Relaxed structures: F-43m ZnSe(110) on I-42d ZnSnP2(110)

2 cells of ZnSe(110) on 1 of ZnSnP2(110), with [1-12] along [1-11]; the film is strained by +0.0% and −0.2% in the plane and +0.2% along its normal. The learned potential PET-MAD placed the film on the substrate, for up to three pairs of terminations. DFT then relaxed up to 6 Å on each side of the interface, with the rest of the substrate held and the rest of the film rigid, and the same atoms of each slab alone.

The interface (24 P, 20 Se, 12 Sn and 32 Zn atoms), relaxed in r2SCAN+rVV10:
88
Lattice="6.9057 0 0 -2.3148 6.5062 0 0 0 56" pbc="T T F"
P 5.887 0.788 6.94
P 1.235 3.892 6.876
Zn -0.829 3.083 7.533
Sn 1.399 6.217 7.5
Zn 2.241 3.29 8.971
P 4.525 3.985 9.027
Sn -2.284 6.495 9.087
P 2.356 0.92 9.197
P 1.199 4.122 10.986
Sn 5.744 3.244 11.102
Zn 1.151 6.502 11.112
P 5.72 0.732 11.185
P 2.25 0.742 12.998
Zn 0 0 13.085
Sn 2.296 3.253 13.085
P 4.646 4.138 13.172
P 5.803 0.884 14.989
Sn 3.453 0 15.076
Zn -1.157 3.253 15.076
P 1.093 3.995 15.163
P 4.546 3.995 16.98
Sn 0 0 17.067
Zn 2.296 3.253 17.067
P 2.351 0.884 17.154
P 1.193 4.138 18.97
Zn 3.453 0 19.058
P 5.703 0.742 19.145
Sn -1.157 3.253 19.058
Zn 0 0 21.048
P 2.25 0.742 20.961
Sn 2.296 3.253 21.048
P 4.646 4.138 21.135
Sn 3.453 0 23.039
P 5.803 0.884 22.952
Zn -1.157 3.253 23.039
P 1.093 3.995 23.126
P 4.542 3.996 24.94
Sn -0.001 0.003 25.03
Zn 2.293 3.25 25.025
P 2.351 0.883 25.117
P 1.191 4.159 26.925
Zn 3.423 0.025 27.049
Sn -1.148 3.245 27.007
P 5.684 0.739 27.103
Zn 0.056 0.025 28.949
Sn 2.332 3.152 28.917
P 2.292 0.687 28.995
P 4.636 4.153 29.078
Zn 3.436 0.096 30.911
Zn 5.691 3.211 30.944
Se 5.774 0.786 30.999
Se 1.125 4.086 31.059
Se 2.323 0.783 32.998
Zn 2.34 3.212 33.036
Se 4.624 4.052 32.994
Zn -2.305 6.502 32.992
Se 5.773 0.794 34.998
Zn -1.144 3.233 34.993
Se 1.158 4.051 34.997
Zn 1.157 6.494 34.994
Se 2.32 0.794 36.991
Zn 2.311 3.237 36.991
Se 4.615 4.047 36.991
Zn -2.299 6.49 36.991
Se 5.772 0.794 38.99
Zn -1.142 3.237 38.99
Se 1.162 4.047 38.99
Zn 1.153 6.49 38.99
Se 2.32 0.794 40.989
Zn 2.311 3.237 40.99
Se 4.615 4.047 40.989
Zn -2.299 6.49 40.99
Se 5.772 0.794 42.988
Zn -1.142 3.237 42.989
Se 1.162 4.047 42.988
Zn 1.153 6.49 42.989
Se 2.335 0.785 45.003
Zn 2.322 3.232 44.959
Se 4.631 4.038 45.003
Zn -2.288 6.485 44.959
Se 5.772 0.796 46.96
Se 1.161 4.049 46.96
Zn -1.148 3.244 47.06
Zn 1.147 6.497 47.06
Zn 2.652 2.994 48.499
Zn -1.958 6.247 48.499
Se 2.425 0.719 49.134
Se 4.721 3.972 49.134

The strained slab of F-43m ZnSe(110) alone (20 Se and 20 Zn atoms), relaxed in r2SCAN+rVV10:
40
Lattice="6.9057 0 0 -2.3148 6.5062 0 0 0 32" pbc="T T F"
Se 5.873 0.719 6.855
Se 1.263 3.972 6.855
Zn -0.806 2.994 7.49
Zn 1.489 6.248 7.49
Zn 2.299 3.244 8.929
Zn -2.311 6.497 8.929
Se 2.313 0.796 9.03
Se 4.609 4.049 9.03
Se 5.783 0.785 10.987
Zn -1.135 3.231 11.029
Se 1.173 4.038 10.987
Zn 1.16 6.484 11.029
Se 2.314 0.794 13.001
Zn 2.305 3.238 13.002
Se 4.609 4.048 13.001
Zn -2.305 6.491 13.002
Se 5.767 0.794 15
Zn -1.148 3.238 15.001
Se 1.157 4.048 15
Zn 1.148 6.491 15.001
Se 2.314 0.794 16.999
Zn 2.305 3.238 17
Se 4.609 4.048 16.999
Zn -2.305 6.491 17
Se 5.767 0.794 18.999
Zn -1.148 3.238 18.999
Se 1.157 4.048 18.999
Zn 1.148 6.491 18.999
Se 2.33 0.785 21.014
Zn 2.317 3.232 20.97
Se 4.625 4.038 21.014
Zn -2.293 6.485 20.97
Se 5.766 0.796 22.97
Se 1.156 4.049 22.97
Zn -1.154 3.245 23.071
Zn 1.141 6.498 23.071
Zn 2.647 2.995 24.51
Zn -1.964 6.248 24.51
Se 2.42 0.719 25.145
Se 4.715 3.972 25.145
